Relaxed structures from a DFT study of the Σ67 (337)[1-10] symmetric tilt grain boundary in rock-salt TaC

They can include metastable forms and reference structures, such as a clean host or a free molecule. Learned potentials proposed many of the starting structures, and made any amorphous part.

One form of the boundary (44 C and 44 Ta atoms), relaxed in r2SCAN:
88
Lattice="3.155 0 0 -1.5775 12.9125 0 0 0 24.4402" pbc="T T T"
Ta 1.578 9.032 0.024
C 1.578 5.232 0.119
Ta 1.578 1.323 0.426
C 0 10.365 0.82
Ta 0 6.564 1.048
C 0 2.714 1.158
Ta 1.578 11.715 1.601
Ta 1.578 4.061 1.945
C 1.578 7.911 1.93
C 1.578 0.2 2.3
C 0 5.452 2.823
Ta 0 9.269 2.799
Ta 0 1.555 3.076
C 1.578 10.515 3.682
C 1.578 2.87 3.844
Ta 1.578 6.737 3.822
Ta 0 11.954 4.112
Ta 0 4.228 4.446
C 0 8.009 4.934
C 0 0.413 5.004
Ta 1.578 1.813 5.743
C 1.578 5.316 5.743
Ta 1.578 9.375 5.743
C 0 0.413 6.482
C 0 8.009 6.551
Ta 0 4.228 7.04
Ta 0 11.954 7.374
C 1.578 2.87 7.641
Ta 1.578 6.737 7.663
C 1.578 10.515 7.804
Ta 0 1.555 8.409
C 0 5.452 8.663
Ta 0 9.269 8.686
C 1.578 0.2 9.185
Ta 1.578 4.061 9.541
C 1.578 7.911 9.555
Ta 1.578 11.715 9.884
C 0 2.714 10.328
Ta 0 6.564 10.437
C 0 10.365 10.665
Ta 1.578 1.323 11.059
C 1.578 5.232 11.366
Ta 1.578 9.032 11.462
C 0 0 11.853
Ta 0 3.88 12.244
C 0 7.681 12.34
Ta 0 11.589 12.647
C 1.578 2.548 13.04
Ta 1.578 6.349 13.268
C 1.578 10.198 13.378
Ta 0 1.197 13.821
C 0 5.002 14.15
Ta 0 8.851 14.165
C 0 12.712 14.52
Ta 1.578 3.643 15.02
C 1.578 7.46 15.043
Ta 1.578 11.357 15.296
C 0 2.398 15.902
Ta 0 6.176 16.043
C 0 10.042 16.064
Ta 1.578 0.959 16.332
Ta 1.578 8.684 16.666
C 1.578 4.904 17.154
C 1.578 12.499 17.224
Ta 0 3.537 17.963
C 0 7.596 17.963
Ta 0 11.099 17.963
C 1.578 12.499 18.702
C 1.578 4.904 18.772
Ta 1.578 8.684 19.26
Ta 1.578 0.959 19.594
Ta 0 6.176 19.883
C 0 10.042 19.861
C 0 2.398 20.024
Ta 1.578 11.357 20.63
Ta 1.578 3.643 20.906
C 1.578 7.46 20.883
C 0 12.712 21.405
C 0 5.002 21.775
Ta 0 8.851 21.761
Ta 0 1.197 22.104
C 1.578 10.198 22.548
Ta 1.578 6.349 22.657
C 1.578 2.548 22.886
Ta 0 11.589 23.279
C 0 7.681 23.586
Ta 0 3.88 23.682
C 0 0 24.073

One form of the boundary (44 C and 44 Ta atoms), relaxed in r2SCAN:
88
Lattice="3.155 0 0 -1.5775 12.9125 0 0 0 24.7405" pbc="T T T"
Ta -0.789 10.331 0.095
C -0.789 6.456 0.428
Ta 2.366 2.581 0.76
C 0.789 11.667 0.919
Ta 0.789 7.76 1.247
C 0.789 3.934 1.551
Ta 0.789 0.057 1.813
C -0.789 9.147 2.003
Ta 2.366 5.269 2.388
C 2.366 1.454 2.681
Ta 0.789 10.51 2.784
C 0.789 6.65 3.142
Ta 0.789 2.856 3.552
C -0.789 11.905 3.627
Ta -0.789 7.999 3.931
C 2.366 4.068 4.466
Ta 2.366 0.325 4.602
C 0.789 9.323 4.705
Ta 0.789 5.465 4.93
Ta -0.789 10.703 5.297
C 0.789 1.592 5.385
C -0.789 6.85 5.871
Ta 2.366 2.622 6.613
Ta 0.789 8.261 6.613
C 0.789 11.732 6.613
C -0.789 6.85 7.354
C 0.789 1.592 7.841
Ta -0.789 10.703 7.929
Ta 0.789 5.465 8.296
C 0.789 9.323 8.521
Ta 2.366 0.325 8.623
C 2.366 4.068 8.76
Ta -0.789 7.999 9.295
C -0.789 11.905 9.599
Ta 0.789 2.856 9.674
C 0.789 6.65 10.084
Ta 0.789 10.51 10.442
C 2.366 1.454 10.545
Ta 2.366 5.269 10.838
C -0.789 9.147 11.222
Ta 0.789 0.057 11.413
C 0.789 3.934 11.675
Ta 0.789 7.76 11.978
C 0.789 11.667 12.307
Ta 2.366 2.581 12.465
C -0.789 6.456 12.798
Ta -0.789 10.331 13.131
C 0.789 1.245 13.29
Ta 0.789 5.153 13.618
C 0.789 8.978 13.921
Ta 0.789 12.856 14.183
C 2.366 3.766 14.374
Ta -0.789 7.643 14.758
C -0.789 11.459 15.051
Ta 0.789 2.402 15.155
C 0.789 6.263 15.512
Ta 0.789 10.056 15.922
C 2.366 1.007 15.998
Ta 2.366 4.914 16.302
C -0.789 8.845 16.836
Ta -0.789 12.587 16.973
C 0.789 3.59 17.075
Ta 0.789 7.447 17.3
Ta 2.366 2.209 17.667
C 0.789 11.321 17.755
C 2.366 6.062 18.242
C 0.789 1.181 18.983
Ta 0.789 4.651 18.983
Ta -0.789 10.29 18.983
C 2.366 6.062 19.725
C 0.789 11.321 20.211
Ta 2.366 2.209 20.299
Ta 0.789 7.447 20.666
C 0.789 3.59 20.892
Ta -0.789 12.587 20.994
C -0.789 8.845 21.13
Ta 2.366 4.914 21.665
C 2.366 1.007 21.969
Ta 0.789 10.056 22.044
C 0.789 6.263 22.454
Ta 0.789 2.402 22.812
C -0.789 11.459 22.915
Ta -0.789 7.643 23.208
C 2.366 3.766 23.593
Ta 0.789 12.856 23.783
C 0.789 8.978 24.045
Ta 0.789 5.153 24.349
C 0.789 1.245 24.677

One form of the boundary (86 C and 86 Ta atoms), relaxed in r2SCAN:
172
Lattice="6.31 0 0 -1.5775 12.9125 0 0 0 24.0825" pbc="T T T"
C 1.573 5.271 0.09
C 4.736 5.272 0.096
Ta 1.568 1.363 0.369
Ta 4.743 1.371 0.367
C 3.156 10.41 0.748
C -0.001 10.41 0.751
Ta 0.002 6.608 1.017
Ta 3.153 6.593 0.971
C 0.001 2.748 1.128
C 3.153 2.755 1.119
Ta 4.738 11.797 1.528
Ta 1.574 11.761 1.561
Ta 1.535 4.091 1.941
Ta 4.771 4.107 1.914
C 1.576 7.953 1.856
C 4.734 7.955 1.864
C 1.571 0.231 2.261
C 4.739 0.231 2.258
Ta 0.02 9.337 2.708
Ta 3.135 9.324 2.682
C 3.152 5.498 2.755
Ta 3.155 1.595 2.923
C 0.001 5.446 2.906
Ta 0 1.614 3.059
C 1.58 10.572 3.603
C 4.731 10.635 3.56
C 1.551 2.916 3.807
C 4.757 2.918 3.8
Ta 1.604 6.806 3.757
Ta 4.7 6.817 3.753
Ta 0.013 11.965 4.105
Ta 3.141 11.962 4.095
Ta 3.156 4.232 4.329
Ta -0.005 4.398 4.702
C -0.008 8.085 4.838
C -0.004 0.445 4.88
C 3.16 8.034 4.925
Ta 1.632 1.776 5.635
Ta 4.675 1.775 5.64
C 1.673 5.436 5.569
C 4.635 5.438 5.568
Ta 1.567 9.433 5.613
Ta 4.741 9.484 5.623
C 3.154 0.274 6.025
C -0.003 0.435 6.327
C -0.005 8.019 6.413
C 3.162 8.087 6.462
Ta 3.158 4.156 6.861
Ta 0.041 11.944 7.114
Ta 3.11 11.944 7.115
C 1.59 2.841 7.443
C 4.721 2.844 7.446
Ta 1.505 6.575 7.436
Ta 4.805 6.595 7.436
C 1.576 10.496 7.645
C 4.733 10.543 7.665
Ta 0 1.579 8.168
Ta 3.154 1.44 8.257
C -0.002 5.373 8.375
C 3.153 5.41 8.445
Ta 3.15 9.186 8.416
Ta 0.009 9.208 8.467
C 1.558 0.156 8.971
C 4.751 0.158 8.968
Ta 1.506 4.051 9.233
Ta 4.795 4.057 9.239
C 1.576 7.868 9.326
C 4.732 7.861 9.317
Ta 1.579 11.661 9.666
Ta 4.729 11.706 9.666
C -0.001 2.685 10.091
C 3.154 2.67 10.089
Ta 3.149 6.53 10.209
Ta -0.005 6.567 10.28
C -0.006 10.325 10.449
C 3.16 10.323 10.446
Ta 1.577 1.288 10.846
Ta 4.735 1.295 10.846
C 1.58 5.182 11.115
C 4.73 5.201 11.133
Ta 1.58 9.017 11.279
Ta 4.731 8.995 11.254
C 1.579 12.877 11.628
C 4.732 12.876 11.624
Ta 3.161 3.833 11.963
Ta 0 3.856 12.007
C -0.003 7.641 12.137
C 3.16 7.642 12.132
Ta -0.01 11.542 12.408
Ta 3.164 11.55 12.41
C 1.577 2.503 12.789
C 4.734 2.503 12.792
Ta 1.579 6.32 13.012
Ta 4.73 6.304 13.058
C 1.58 10.157 13.161
C 4.732 10.165 13.169
Ta -0.005 1.115 13.569
Ta 3.159 1.151 13.602
C -0.001 4.958 13.906
C 3.157 4.959 13.897
Ta -0.039 8.805 13.955
Ta 3.197 8.821 13.983
C -0.007 12.681 14.3
C 3.161 12.681 14.303
Ta 1.598 3.588 14.724
Ta 4.713 3.576 14.749
C 1.581 7.414 14.796
C 4.731 7.466 14.947
Ta 1.577 11.318 14.964
Ta 4.733 11.299 15.1
C 0.001 2.277 15.601
C 3.153 2.341 15.644
Ta 0.033 6.096 15.794
Ta 3.129 6.106 15.798
C -0.024 9.995 15.841
C 3.182 9.996 15.848
Ta 4.719 0.948 16.146
Ta 1.591 0.95 16.136
Ta 1.577 8.681 16.371
Ta 4.737 8.515 16.743
C 4.74 4.828 16.879
C 4.736 12.467 16.922
C 1.573 4.879 16.967
C 0.098 7.474 17.609
C 3.059 7.477 17.61
Ta -0.009 3.428 17.664
Ta 3.165 3.479 17.654
Ta 0.058 11.138 17.681
Ta 3.101 11.136 17.676
C 1.578 12.639 18.066
C 4.735 12.478 18.369
C 1.571 4.826 18.503
C 4.738 4.894 18.454
Ta 1.574 8.757 18.902
Ta 1.622 0.969 19.157
Ta 4.691 0.968 19.156
Ta -0.072 6.317 19.477
Ta 3.227 6.337 19.478
C 0.012 10.068 19.487
C 3.142 10.071 19.484
C -0.001 2.369 19.706
C 3.157 2.417 19.686
Ta 4.733 11.334 20.209
Ta 1.578 11.472 20.299
C 4.735 7.54 20.416
Ta 1.583 3.727 20.457
Ta 4.724 3.705 20.508
C 1.58 7.503 20.487
C -0.019 12.754 21.009
C 3.175 12.756 21.012
Ta -0.063 8.856 21.28
Ta 3.227 8.862 21.275
C 3.156 5.045 21.367
C 0.001 5.051 21.358
Ta 0.003 1.206 21.707
Ta 3.153 1.251 21.707
C 1.578 10.242 22.13
C 4.734 10.227 22.132
Ta 4.738 6.345 22.321
Ta 1.584 6.382 22.25
C 1.573 2.59 22.487
C 4.738 2.587 22.49
Ta -0.003 11.617 22.887
Ta 3.155 11.625 22.887
C 0.002 7.711 23.174
C 3.153 7.73 23.157
Ta 0.001 3.918 23.295
Ta 3.153 3.895 23.321
C 0.001 0.037 23.665
C 3.154 0.035 23.669
Ta 1.571 9.079 24.004
Ta 4.733 9.057 24.048

One form of the boundary (44 C and 44 Ta atoms), relaxed in r2SCAN:
88
Lattice="3.155 0 0 -1.5775 12.9125 0 0 0 24.4452" pbc="T T T"
C 0.789 7.898 0.148
Ta 0.789 4.015 0.454
C 0.789 0.194 0.754
Ta -0.789 9.267 1.005
C 2.366 5.405 1.223
Ta 2.366 1.561 1.494
C 0.789 10.641 1.832
Ta 0.789 6.738 2.076
C 0.789 2.901 2.314
Ta -0.789 11.993 2.683
C -0.789 8.083 2.874
Ta 2.366 4.245 3.141
C 2.366 0.396 3.514
Ta 0.789 9.441 3.638
C 0.789 5.633 3.917
Ta 0.789 1.771 4.123
C -0.789 10.753 4.714
Ta -0.789 7.014 4.81
C 0.789 8.246 5.395
C 2.366 2.847 5.548
Ta 0.789 12.125 5.482
Ta 0.789 4.522 5.701
C -0.789 10.722 6.24
C 2.366 5.708 6.733
Ta 0.789 1.615 6.856
Ta 0.789 9.211 7.228
C 2.366 0.214 7.468
Ta 2.366 3.855 7.963
C -0.789 7.982 8.052
Ta -0.789 11.763 8.223
Ta 0.789 6.43 8.405
C 0.789 2.596 8.731
C 0.789 10.43 9.081
Ta 2.366 1.277 9.453
C 2.366 5.204 9.638
Ta -0.789 9.071 9.959
C -0.789 12.857 10.228
Ta 0.789 3.808 10.513
C 0.789 7.678 10.664
Ta 0.789 11.507 11.023
C 2.366 2.476 11.336
Ta 2.366 6.35 11.447
C -0.789 10.2 11.853
Ta 0.789 1.169 12.21
C 0.789 5.014 12.371
Ta 0.789 8.897 12.676
C 0.789 12.719 12.976
Ta 2.366 3.645 13.227
C -0.789 7.508 13.446
Ta -0.789 11.351 13.717
C 0.789 2.271 14.055
Ta 0.789 6.174 14.299
C 0.789 10.011 14.536
Ta 2.366 0.919 14.906
C 2.366 4.829 15.096
Ta -0.789 8.667 15.364
C -0.789 12.516 15.737
Ta 0.789 3.472 15.861
C 0.789 7.28 16.139
Ta 0.789 11.142 16.346
C 2.366 2.16 16.937
Ta 2.366 5.899 17.032
C 0.789 4.666 17.617
Ta 0.789 0.787 17.705
C -0.789 10.066 17.771
Ta 0.789 8.391 17.924
C 2.366 2.19 18.462
C -0.789 7.204 18.955
Ta 0.789 11.298 19.079
Ta 0.789 3.702 19.45
C -0.789 12.698 19.69
Ta -0.789 9.057 20.186
C 2.366 4.931 20.275
Ta 2.366 1.15 20.445
Ta 0.789 6.482 20.628
C 0.789 10.316 20.954
C 0.789 2.483 21.304
Ta -0.789 11.636 21.676
C -0.789 7.709 21.861
Ta 2.366 3.841 22.182
C 2.366 0.055 22.45
Ta 0.789 9.105 22.736
C 0.789 5.235 22.886
Ta 0.789 1.406 23.245
C -0.789 10.436 23.558
Ta -0.789 6.562 23.669
C 2.366 2.713 24.076
Ta 0.789 11.743 24.433

The cleaved cell (44 C and 44 Ta atoms), relaxed in r2SCAN:
88
Lattice="3.155 0 0 -1.5775 12.9125 0 0 0 37.7405" pbc="T T F"
Ta 0.789 8.152 6.778
C -0.789 6.863 7.298
Ta -0.789 10.648 7.777
C 0.789 1.524 8
Ta 0.789 5.595 8.33
C 0.789 9.367 8.457
Ta 2.366 0.412 8.675
C 2.366 4.207 8.919
Ta -0.789 8.055 9.325
C -0.789 11.8 9.501
Ta 0.789 2.849 9.576
C 0.789 6.662 10.11
Ta 0.789 10.487 10.361
C 2.366 1.439 10.545
Ta 2.366 5.297 10.954
C -0.789 9.165 11.232
Ta 0.789 0.038 11.403
C 0.789 3.948 11.664
Ta 0.789 7.778 11.994
C 0.789 11.646 12.26
Ta 2.366 2.587 12.422
C -0.789 6.481 12.834
Ta -0.789 10.339 13.127
C 0.789 1.23 13.258
Ta 0.789 5.155 13.647
C 0.789 8.982 13.927
Ta 0.789 12.845 14.161
C 2.366 3.759 14.369
Ta -0.789 7.629 14.757
C -0.789 11.452 15.036
Ta 0.789 2.39 15.113
C 0.789 6.266 15.538
Ta 0.789 10.054 15.918
C 2.366 1 15.979
Ta 2.366 4.904 16.313
C -0.789 8.838 16.839
Ta -0.789 12.563 16.947
C 0.789 3.57 17.061
Ta 0.789 7.447 17.313
Ta 2.366 2.192 17.651
C 0.789 11.322 17.749
C 2.366 6.042 18.236
C 0.789 1.173 18.975
Ta 0.789 4.636 18.987
Ta -0.789 10.277 18.965
C 2.366 6.065 19.716
C 0.789 11.302 20.205
Ta 2.366 2.196 20.283
Ta 0.789 7.438 20.669
C 0.789 3.577 20.89
Ta -0.789 12.578 20.982
C -0.789 8.834 21.142
Ta 2.366 4.911 21.659
C 2.366 0.988 21.963
Ta 0.789 10.054 22.066
C 0.789 6.265 22.451
Ta 0.789 2.386 22.794
C -0.789 11.441 22.907
Ta -0.789 7.629 23.244
C 2.366 3.762 23.564
Ta 0.789 12.794 23.775
C 0.789 8.959 24.056
Ta 0.789 5.135 24.346
C 0.789 1.21 24.65
Ta -0.789 10.31 24.851
C -0.789 6.47 25.176
Ta 2.366 2.59 25.453
C 0.789 11.648 25.69
Ta 0.789 7.812 26.013
C 0.789 3.953 26.231
Ta 0.789 0.06 26.558
C -0.789 9.127 26.814
Ta 2.366 5.232 27.115
C 2.366 1.406 27.345
Ta 0.789 10.462 27.529
C 0.789 6.622 27.911
Ta 0.789 2.774 28.083
C -0.789 11.831 28.44
Ta -0.789 8.018 28.881
C 2.366 4.11 28.975
Ta 2.366 0.3 29.391
C 0.789 9.337 29.505
Ta 0.789 5.615 29.819
C 0.789 1.685 30.125
Ta -0.789 10.788 30.226
C -0.789 6.719 30.477
Ta 2.366 2.979 30.644
C 0.789 11.887 30.963

The cleaved cell (44 C and 44 Ta atoms), relaxed in r2SCAN:
88
Lattice="3.155 0 0 -1.5775 12.9125 0 0 0 37.7405" pbc="T T F"
Ta 0.789 8.19 7.058
C 0.789 11.976 7.205
C -0.789 6.864 7.548
Ta 2.366 3.035 7.575
Ta -0.789 10.872 7.858
C 0.789 1.743 8.084
Ta 0.789 5.612 8.472
C 0.789 9.345 8.703
Ta 2.366 0.351 8.842
C 2.366 4.179 9.255
Ta -0.789 8.023 9.615
C -0.789 11.854 9.757
Ta 0.789 2.821 10.13
C 0.789 6.645 10.358
Ta 0.789 10.464 10.572
C 2.366 1.442 10.857
Ta 2.366 5.278 11.129
C -0.789 9.186 11.471
Ta 0.789 0.107 11.663
C 0.789 3.983 12.007
Ta 0.789 7.819 12.264
C 0.789 11.663 12.501
Ta 2.366 2.603 12.771
C -0.789 6.49 13.083
Ta -0.789 10.337 13.36
C 0.789 1.222 13.552
Ta 0.789 5.159 13.917
C 0.789 8.987 14.18
Ta 0.789 12.837 14.452
C 2.366 3.778 14.668
Ta -0.789 7.646 15.023
C -0.789 11.451 15.296
Ta 0.789 2.392 15.404
C 0.789 6.275 15.801
Ta 0.789 10.06 16.163
C 2.366 0.997 16.264
Ta 2.366 4.919 16.588
C -0.789 8.851 17.106
Ta -0.789 12.562 17.224
C 0.789 3.579 17.339
Ta 0.789 7.451 17.576
Ta 2.366 2.192 17.931
C 0.789 11.313 18.017
C 2.366 6.064 18.528
C 0.789 1.17 19.238
Ta -0.789 10.269 19.23
Ta 0.789 4.626 19.261
C 2.366 6.033 20.006
C 0.789 11.294 20.476
Ta 2.366 2.177 20.565
Ta 0.789 7.415 20.945
C 0.789 3.559 21.164
Ta -0.789 12.562 21.264
C -0.789 8.805 21.419
Ta 2.366 4.874 21.94
C 2.366 0.974 22.245
Ta 0.789 10.041 22.31
C 0.789 6.252 22.705
Ta 0.789 2.375 23.086
C -0.789 11.429 23.183
Ta -0.789 7.598 23.532
C 2.366 3.729 23.861
Ta 0.789 12.807 24.051
C 0.789 8.957 24.309
Ta 0.789 5.124 24.582
C 0.789 1.2 24.946
Ta -0.789 10.301 25.112
C -0.789 6.46 25.435
Ta 2.366 2.552 25.788
C 0.789 11.625 25.944
Ta 0.789 7.806 26.287
C 0.789 3.913 26.557
Ta -0.789 12.905 26.83
C -0.789 9.12 27.044
Ta 2.366 5.257 27.26
C 2.366 1.397 27.659
Ta 0.789 10.46 27.8
C 0.789 6.625 28.15
Ta 0.789 2.802 28.633
C -0.789 11.797 28.706
Ta -0.789 8.003 29.103
C 2.366 4.127 29.23
Ta 2.366 0.387 29.549
Ta 0.789 5.588 29.946
C 0.789 9.379 29.85
C 0.789 1.494 30.214
Ta -0.789 10.666 30.372
C -0.789 6.681 30.682
